Relaxed point defects in GaTaF6 (Fm-3m)

Each is one defect in a periodic cell, named by the atoms that it adds and removes. Nearby atoms may have rearranged, and its site needn't be the most stable one. Unless it was free, the lattice is the bulk crystal's, which may come from another functional.

One F vacancy (F35Ga6Ta6, charge +1), loosely relaxed in r2SCAN:
47
Lattice="9.056 -4.528 4.528 9.056 4.528 -4.528 4.528 9.056 4.528" pbc="T T T"
Ga 9.094 4.496 -4.488
F 8.969 4.517 -1.934
F 11.921 0.024 -0.014
Ta 13.848 0.016 0.01
F 15.794 0.028 0.041
F 4.189 1.792 -0.006
F 13.839 1.924 0.012
F 9.026 2.602 -0.044
F 7.11 4.534 0.032
Ta 9.023 4.521 -0.015
F 10.937 4.511 -0.033
F 16.155 4.521 -0.039
F 9.042 6.436 -0.03
F 13.581 7.16 0.046
F 11.651 9.045 0.032
Ta 13.563 9.075 0.019
F 13.519 10.992 0.023
Ga 13.524 4.573 0.17
F 4.174 -0.007 1.787
F 13.826 0.02 1.919
F 9.051 4.495 1.898
F 18.046 4.495 1.895
F 13.578 9.102 1.938
F 9.021 -0.039 2.585
F 13.551 4.537 2.617
F 4.507 4.555 2.633
F 18.396 9.067 2.63
F 8.685 9.048 2.72
Ga 18.093 4.499 4.344
F 8.984 -1.945 4.512
Ta 9.008 -0.039 4.492
F 10.918 -0.034 4.527
F 9.025 1.892 4.5
Ga 9.003 4.349 4.49
F 15.459 4.501 4.524
F 6.423 4.557 4.536
F 11.642 4.578 4.514
Ta 13.55 4.557 4.548
F 13.578 6.464 4.537
F 18.375 7.164 4.536
F 8.696 7.252 4.516
Ta 9.23 9.046 4.514
F 11.069 9.043 4.505
Ga 14.011 9.106 4.477
Ga 13.559 0.179 4.566
F 13.52 2.626 4.55
F 13.524 4.55 6.455
